Relaxed structures: I4/mmm In(101) on Pm-3m FeCo(110)

5 cells of In(101) on 4 of FeCo(110), with [10-1] along [001]; the film is strained by −1.9% and −3.2% in the plane and +4.2% along its normal. The learned potential PET-MAD placed the film on the substrate, for up to three pairs of terminations. DFT then relaxed up to 6 Å on each side of the interface, with the rest of the substrate held and the rest of the film rigid, and the same atoms of each slab alone.

The interface (Co24Fe24In25), relaxed in r2SCAN+rVV10:
73
Lattice="-5.6559 0 0 -2.8279 -7.9986 0 0 0 38.4" pbc="T T F"
Fe -5.656 -5.999 7.33
Fe -2.828 -5.999 7.33
Co -4.242 -3.999 7.33
Co -1.414 -3.999 7.33
Fe -5.656 -2 7.33
Fe -2.828 -2 7.33
Co -4.242 0 7.33
Co -1.414 0 7.33
Co -7.07 -5.999 9.33
Co -4.242 -5.999 9.33
Fe -5.656 -3.999 9.33
Fe -2.828 -3.999 9.33
Co -4.242 -2 9.33
Co -1.414 -2 9.33
Fe -2.828 0 9.33
Fe 0 0 9.33
Fe -5.656 -5.999 11.33
Fe -2.828 -5.999 11.33
Co -4.242 -3.999 11.33
Co -1.414 -3.999 11.33
Fe -5.656 -2 11.33
Fe -2.828 -2 11.33
Co -4.242 0 11.33
Co -1.414 0 11.33
Fe -2.827 -7.996 13.328
Co -7.069 -5.999 13.315
Co -4.243 -5.997 13.322
Fe -5.656 -3.998 13.328
Fe -2.828 -3.998 13.327
Co -4.243 -1.996 13.314
Co -1.413 -1.999 13.322
Fe -2.829 0 13.326
Fe -5.671 -6.002 15.325
Fe -2.813 -6.003 15.323
Co -7.071 -4.012 15.322
Co -4.241 -3.996 15.323
Fe -5.639 -2.004 15.323
Fe -2.845 -2.005 15.32
Co -4.241 -0.005 15.339
Co -1.415 -0.004 15.309
Co -4.24 -5.978 17.173
Co -1.417 -2.027 17.16
Co -7.071 -6.029 17.289
Co -4.242 -1.982 17.296
Fe -5.659 -4.002 17.376
Fe -2.822 -4.002 17.364
Fe -2.761 -0.005 17.365
Fe -0.065 -0.006 17.364
In -4.243 -0.027 19.638
In -4.242 -6.474 19.68
In -7.07 -4.77 19.702
In -4.245 -3.303 19.698
In -1.411 -1.603 19.673
In -4.105 -6.421 22.602
In -6.943 -4.859 22.626
In -4.107 -3.216 22.62
In -1.287 -1.65 22.6
In -4.11 -0.041 22.57
In -6.526 -7.917 25.59
In -3.698 -6.317 25.59
In -6.526 -4.718 25.59
In -3.698 -3.118 25.59
In -0.87 -1.518 25.59
In -4.663 -7.923 28.361
In -7.491 -6.324 28.361
In -4.663 -4.724 28.361
In -1.835 -3.124 28.361
In -4.663 -1.525 28.361
In -2.8 -7.914 31.139
In -5.628 -6.314 31.139
In -2.8 -4.715 31.139
In -5.628 -3.115 31.139
In -2.8 -1.515 31.139

The strained slab of I4/mmm In(101) alone (In25), relaxed in r2SCAN+rVV10:
25
Lattice="-5.6559 0 0 -2.8279 -7.9986 0 0 0 25.6" pbc="T T F"
In -7.397 -6.479 7.311
In -4.571 -4.878 7.307
In -1.744 -3.279 7.305
In -4.572 -1.68 7.311
In -1.742 -0.08 7.308
In -5.505 -6.455 10.04
In -2.68 -4.856 10.038
In -5.509 -3.257 10.039
In -2.678 -1.657 10.038
In -5.505 -0.057 10.04
In -3.629 -6.403 12.794
In -6.457 -4.803 12.794
In -3.629 -3.203 12.794
In -0.801 -1.603 12.794
In -3.629 -0.004 12.794
In -7.422 -6.409 15.565
In -4.594 -4.809 15.565
In -1.766 -3.21 15.565
In -4.594 -1.61 15.565
In -1.766 -0.01 15.565
In -5.558 -6.4 18.343
In -2.73 -4.8 18.343
In -5.558 -3.2 18.343
In -2.73 -1.601 18.343
In -5.558 -0.001 18.343
